Relaxed surfaces of ZnTa2O6 (Pbcn)

Miller indices refer to the conventional cell with roughly a = 4.7 Å, b = 17.1 Å, c = 5.0 Å. A slab's termination, or an adsorbate's site, needn't be the most stable one. Unless it was free, the lattice is the bulk crystal's, which may come from another functional.

A (131) slab with OH added as an adsorbate (1 H, 73 O, 24 Ta and 12 Zn atoms, net moment 1 μB), relaxed in r2SCAN with the first 54 atoms held:
110
Lattice="6.9102 0 0 2.7084 19.9983 0 0 0 23.4225" pbc="T T F"
O 3.498 4.142 6.084
O 6.964 10.959 6.325
O 5.793 1.887 6.401
O 4.265 11.02 6.405
O 3.103 17.523 6.372
Zn 3.998 2.376 6.494
O 1.052 3.727 6.685
O 2.42 1.3 6.844
O 2.1 8.903 6.755
O 7.323 17.172 6.761
O 5.094 15.466 6.912
O 6.893 13.499 7.139
Ta 0.505 2.025 7.228
Ta 2.394 5.105 7.186
O 3.932 6.499 7.242
O 5.928 8.44 7.232
Zn 3.952 9.252 7.191
Ta 5.544 11.988 7.27
Zn 8.567 18.626 7.345
O 7.599 6.243 7.36
O 2.076 15.015 7.364
Ta 6.97 15.526 7.424
Ta 7.545 9.632 7.514
Ta 3.542 16.317 7.613
O 3.216 19.974 7.617
Ta 5.74 6.546 7.84
Zn 1.903 13.044 7.884
Ta 5.088 19.597 8.019
O 7.046 19.736 8.136
O 4.122 13.029 8.277
O 5.612 4.643 8.365
O 1.82 11.149 8.439
O 4.925 17.76 8.373
O 6.017 10.908 8.694
O 2.686 4.383 8.845
O 9.257 17.409 8.976
O 0.345 2.425 9.06
O 3.701 9.16 9.289
O 6.883 15.664 9.282
O 7.862 9.002 9.421
O 4.703 2.179 9.532
O 5.623 7.084 9.648
O 4.112 15.465 9.589
O 2.406 0.303 9.734
O 1.943 13.661 9.923
Ta 5.847 3.722 9.971
Ta 2.337 10.346 10.13
Ta 4.029 13.687 10.107
Ta 4.48 0.417 10.156
Zn 5.513 16.967 10.198
O 2.683 6.627 10.362
Zn 7.652 7.329 10.351
O 5.916 13.376 10.428
O 9.008 19.893 10.375
O 7.404 4.866 10.487
Zn 5.658 10.891 10.558
O 3.724 11.59 10.58
O 7.04 18.34 10.562
Zn 0.895 1.199 10.742
Ta 2.377 4.524 10.802
Ta 4.078 7.861 10.781
Ta 8.944 17.83 10.794
Ta 7.493 14.532 10.938
O 4.465 4.575 10.989
O 2.297 2.762 11.321
O 7.732 11.147 11.281
O 3.927 17.905 11.31
O 8.586 16.027 11.416
O 5.467 9.225 11.49
O 6.439 2.572 11.639
O 2.713 9.061 11.636
O 4.077 0.834 11.948
O 6.006 15.729 11.863
O 3.725 13.792 12.097
O 7.305 7.334 12.233
O 1.491 0.463 12.532
O 4.587 7.088 12.49
O 2.273 5.212 12.636
O 7.685 13.573 12.572
O 8.876 18.512 12.793
Zn 4.46 5.182 13.03
Ta 7.602 11.686 13.067
Ta 2.853 1.895 13.288
Ta 3.893 18.716 13.251
Ta 5.779 8.598 13.4
O 5.831 18.157 13.439
Ta 6.337 2.744 13.493
O 4.313 3.237 13.53
O 5.706 11.95 13.5
Ta 0.864 6.232 13.649
Ta 5.803 16.214 13.645
Zn 7.439 19.605 13.577
Zn 2.476 8.905 13.715
O 7.399 9.81 13.684
Ta 4.074 13.007 13.689
O 6.418 4.756 13.8
O 2.465 11.799 13.777
O 3.88 16.727 13.943
O 1.31 2.773 13.995
O 4.309 9.349 14.146
O 5.97 1.139 14.237
Zn 2.301 15.812 14.338
O 5.162 14.446 14.38
O 3.351 0.716 14.531
O 2.144 7.185 14.541
O 7.411 16.105 14.519
O 6.361 7.293 14.599
O 3.016 14.086 14.936
O 3.451 19.236 15.01
H 0.22 0.049 15.148

A (131) slab with OH added as an adsorbate (1 H, 73 O, 24 Ta and 12 Zn atoms, net moment 1 μB), relaxed in r2SCAN with the first 54 atoms held:
110
Lattice="6.9102 0 0 2.7084 19.9983 0 0 0 23.4225" pbc="T T F"
O 3.498 4.142 6.084
O 6.964 10.959 6.325
O 5.793 1.887 6.401
O 4.265 11.02 6.405
O 3.103 17.523 6.372
Zn 3.998 2.376 6.494
O 1.052 3.727 6.685
O 2.42 1.3 6.844
O 2.1 8.903 6.755
O 7.323 17.172 6.761
O 5.094 15.466 6.912
O 6.893 13.499 7.139
Ta 0.505 2.025 7.228
Ta 2.394 5.105 7.186
O 3.932 6.499 7.242
O 5.928 8.44 7.232
Zn 3.952 9.252 7.191
Ta 5.544 11.988 7.27
Zn 8.567 18.626 7.345
O 7.599 6.243 7.36
O 2.076 15.015 7.364
Ta 6.97 15.526 7.424
Ta 7.545 9.632 7.514
Ta 3.542 16.317 7.613
O 3.216 19.974 7.617
Ta 5.74 6.546 7.84
Zn 1.903 13.044 7.884
Ta 5.088 19.597 8.019
O 7.046 19.736 8.136
O 4.122 13.029 8.277
O 5.612 4.643 8.365
O 1.82 11.149 8.439
O 4.925 17.76 8.373
O 6.017 10.908 8.694
O 2.686 4.383 8.845
O 9.257 17.409 8.976
O 0.345 2.425 9.06
O 3.701 9.16 9.289
O 6.883 15.664 9.282
O 7.862 9.002 9.421
O 4.703 2.179 9.532
O 5.623 7.084 9.648
O 4.112 15.465 9.589
O 2.406 0.303 9.734
O 1.943 13.661 9.923
Ta 5.847 3.722 9.971
Ta 2.337 10.346 10.13
Ta 4.029 13.687 10.107
Ta 4.48 0.417 10.156
Zn 5.513 16.967 10.198
O 2.683 6.627 10.362
Zn 7.652 7.329 10.351
O 5.916 13.376 10.428
O 9.008 19.893 10.375
O 7.401 4.833 10.497
O 7.016 18.319 10.547
Zn 5.641 10.841 10.558
O 3.726 11.599 10.569
Zn 0.904 1.251 10.712
Ta 2.371 4.534 10.823
Ta 4.088 7.858 10.807
Ta 8.837 17.802 10.762
Ta 7.476 14.493 10.946
O 4.46 4.542 10.987
O 3.999 17.904 11.194
O 2.287 2.745 11.333
O 7.677 11.145 11.257
O 8.607 16.038 11.387
O 5.501 9.18 11.494
O 6.421 2.519 11.625
O 2.753 9.1 11.622
O 4.047 0.796 11.945
O 6.054 15.777 11.869
O 3.694 13.856 12.069
O 7.379 7.253 12.3
O 1.469 0.44 12.537
O 4.634 7.051 12.471
O 7.736 13.59 12.57
O 2.32 5.168 12.653
O 8.967 18.462 12.785
Ta 4.008 18.609 12.908
Zn 4.481 5.153 12.996
Ta 7.528 11.688 13.048
Ta 2.836 1.894 13.307
O 5.881 18.215 13.321
Ta 5.906 8.514 13.396
Ta 6.314 2.654 13.475
O 5.683 12.001 13.489
O 4.314 3.167 13.568
O 6.382 4.715 13.632
Zn 2.672 9.454 13.624
O 2.499 11.603 13.643
Zn 7.425 19.573 13.571
O 7.35 9.851 13.686
Ta 3.985 13.115 13.713
Ta 5.879 16.178 13.696
Ta 0.914 6.069 13.846
O 1.27 2.734 13.994
O 2.142 7.626 14.016
O 5.976 1.003 14.138
O 3.96 16.896 14.078
O 4.502 9.329 14.194
O 5.305 14.476 14.252
Zn 2.385 15.819 14.41
O 3.265 0.676 14.543
O 7.497 16.297 14.531
O 6.423 7.201 14.652
O 2.832 14.025 14.809
O 1.73 5.493 15.47
H 2.272 5.899 16.147

A (131) slab (72 O, 24 Ta and 12 Zn atoms), relaxed in HSE06+D4 with the first 54 atoms held:
108
Lattice="6.9102 0 0 2.7084 19.9983 0 0 0 23.4225" pbc="T T F"
O 3.498 4.142 6.084
O 6.964 10.959 6.325
O 5.793 1.887 6.401
O 4.265 11.02 6.405
O 3.103 17.523 6.372
Zn 3.998 2.376 6.494
O 1.052 3.727 6.685
O 2.42 1.3 6.844
O 2.1 8.903 6.755
O 7.323 17.172 6.761
O 5.094 15.466 6.912
O 6.893 13.499 7.139
Ta 0.505 2.025 7.228
Ta 2.394 5.105 7.186
O 3.932 6.499 7.242
O 5.928 8.44 7.232
Zn 3.952 9.252 7.191
Ta 5.544 11.988 7.27
Zn 8.567 18.626 7.345
O 7.599 6.243 7.36
O 2.076 15.015 7.364
Ta 6.97 15.526 7.424
Ta 7.545 9.632 7.514
Ta 3.542 16.317 7.613
O 3.216 19.974 7.617
Ta 5.74 6.546 7.84
Zn 1.903 13.044 7.884
Ta 5.088 19.597 8.019
O 7.046 19.736 8.136
O 4.122 13.029 8.277
O 5.612 4.643 8.365
O 1.82 11.149 8.439
O 4.925 17.76 8.373
O 6.017 10.908 8.694
O 2.686 4.383 8.845
O 9.257 17.409 8.976
O 0.345 2.425 9.06
O 3.701 9.16 9.289
O 6.883 15.664 9.282
O 7.862 9.002 9.421
O 4.703 2.179 9.532
O 5.623 7.084 9.648
O 4.112 15.465 9.589
O 2.406 0.303 9.734
O 1.943 13.661 9.923
Ta 5.847 3.722 9.971
Ta 2.337 10.346 10.13
Ta 4.029 13.687 10.107
Ta 4.48 0.417 10.156
Zn 5.513 16.967 10.198
O 2.683 6.627 10.362
Zn 7.652 7.329 10.351
O 5.916 13.376 10.428
O 9.008 19.893 10.375
O 7.409 4.828 10.485
O 7.031 18.335 10.539
Zn 5.661 10.878 10.563
O 3.719 11.594 10.551
Zn 0.896 1.249 10.717
Ta 2.383 4.529 10.806
Ta 4.073 7.868 10.777
Ta 8.843 17.801 10.757
Ta 7.474 14.496 10.937
O 4.465 4.553 10.987
O 3.995 17.918 11.181
O 2.307 2.76 11.332
O 7.711 11.129 11.27
O 8.608 16.043 11.373
O 5.454 9.207 11.49
O 6.434 2.562 11.632
O 2.716 9.056 11.616
O 4.061 0.811 11.935
O 6.073 15.789 11.854
O 3.728 13.827 12.065
O 7.302 7.312 12.224
O 1.493 0.453 12.539
O 4.594 7.075 12.464
O 7.706 13.569 12.533
O 2.276 5.193 12.626
O 8.992 18.479 12.768
Ta 4.031 18.621 12.889
Zn 4.502 5.176 13.022
Ta 7.584 11.676 13.067
Ta 2.869 1.902 13.291
O 5.893 18.232 13.283
Ta 5.779 8.582 13.386
Ta 6.35 2.695 13.484
O 4.337 3.198 13.538
O 5.725 11.984 13.542
Ta 0.86 6.225 13.638
Zn 7.465 19.593 13.558
Zn 2.467 8.948 13.714
O 7.384 9.785 13.664
O 2.474 11.728 13.66
Ta 4.023 13.111 13.719
Ta 5.899 16.195 13.676
O 6.431 4.716 13.765
O 1.316 2.749 13.982
O 6.002 1.056 14.144
O 4.322 9.311 14.143
O 3.989 16.922 14.054
O 5.351 14.497 14.211
Zn 2.406 15.837 14.414
O 3.304 0.7 14.528
O 2.138 7.181 14.502
O 7.515 16.33 14.502
O 6.354 7.254 14.573
O 2.924 14.068 14.819

A (131) slab with OH added as an adsorbate (1 H, 73 O, 24 Ta and 12 Zn atoms, net moment 1 μB), relaxed in HSE06+D4 with the first 54 atoms held:
110
Lattice="6.9102 0 0 2.7084 19.9983 0 0 0 23.4225" pbc="T T F"
O 3.498 4.142 6.084
O 6.964 10.959 6.325
O 5.793 1.887 6.401
O 4.265 11.02 6.405
O 3.103 17.523 6.372
Zn 3.998 2.376 6.494
O 1.052 3.727 6.685
O 2.42 1.3 6.844
O 2.1 8.903 6.755
O 7.323 17.172 6.761
O 5.094 15.466 6.912
O 6.893 13.499 7.139
Ta 0.505 2.025 7.228
Ta 2.394 5.105 7.186
O 3.932 6.499 7.242
O 5.928 8.44 7.232
Zn 3.952 9.252 7.191
Ta 5.544 11.988 7.27
Zn 8.567 18.626 7.345
O 7.599 6.243 7.36
O 2.076 15.015 7.364
Ta 6.97 15.526 7.424
Ta 7.545 9.632 7.514
Ta 3.542 16.317 7.613
O 3.216 19.974 7.617
Ta 5.74 6.546 7.84
Zn 1.903 13.044 7.884
Ta 5.088 19.597 8.019
O 7.046 19.736 8.136
O 4.122 13.029 8.277
O 5.612 4.643 8.365
O 1.82 11.149 8.439
O 4.925 17.76 8.373
O 6.017 10.908 8.694
O 2.686 4.383 8.845
O 9.257 17.409 8.976
O 0.345 2.425 9.06
O 3.701 9.16 9.289
O 6.883 15.664 9.282
O 7.862 9.002 9.421
O 4.703 2.179 9.532
O 5.623 7.084 9.648
O 4.112 15.465 9.589
O 2.406 0.303 9.734
O 1.943 13.661 9.923
Ta 5.847 3.722 9.971
Ta 2.337 10.346 10.13
Ta 4.029 13.687 10.107
Ta 4.48 0.417 10.156
Zn 5.513 16.967 10.198
O 2.683 6.627 10.362
Zn 7.652 7.329 10.351
O 5.916 13.376 10.428
O 9.008 19.893 10.375
O 7.406 4.852 10.479
Zn 5.64 10.876 10.548
O 3.715 11.594 10.57
O 7.047 18.353 10.555
Zn 0.89 1.197 10.733
Ta 2.376 4.524 10.792
Ta 4.076 7.857 10.767
Ta 8.939 17.831 10.786
Ta 7.489 14.532 10.924
O 4.461 4.573 10.975
O 2.306 2.772 11.32
O 7.751 11.144 11.278
O 3.916 17.907 11.301
O 8.572 16.031 11.401
O 5.462 9.215 11.478
O 6.434 2.582 11.629
O 2.719 9.06 11.619
O 4.075 0.837 11.936
O 6.007 15.72 11.858
O 3.725 13.785 12.082
O 7.302 7.338 12.23
O 1.498 0.463 12.518
O 4.588 7.094 12.47
O 7.679 13.568 12.55
O 2.262 5.218 12.617
O 8.88 18.508 12.773
Zn 4.452 5.183 13.013
Ta 7.608 11.69 13.052
Ta 3.897 18.717 13.223
Ta 2.853 1.896 13.269
Ta 5.787 8.597 13.377
O 5.815 18.144 13.41
Ta 6.337 2.747 13.479
O 4.317 3.231 13.511
O 5.704 11.954 13.467
Ta 0.856 6.228 13.635
Ta 5.783 16.207 13.63
Zn 7.442 19.604 13.557
Zn 2.495 8.884 13.699
O 7.387 9.821 13.66
Ta 4.086 13.006 13.668
O 6.421 4.753 13.782
O 2.46 11.818 13.762
O 3.871 16.733 13.921
O 1.309 2.772 13.966
O 4.325 9.349 14.123
O 5.979 1.149 14.219
Zn 2.276 15.845 14.314
O 5.125 14.447 14.353
O 3.347 0.719 14.506
O 2.137 7.168 14.524
O 7.378 16.105 14.511
O 6.359 7.29 14.574
O 2.995 14.081 14.927
O 3.443 19.23 14.978
H 0.219 0.047 15.102
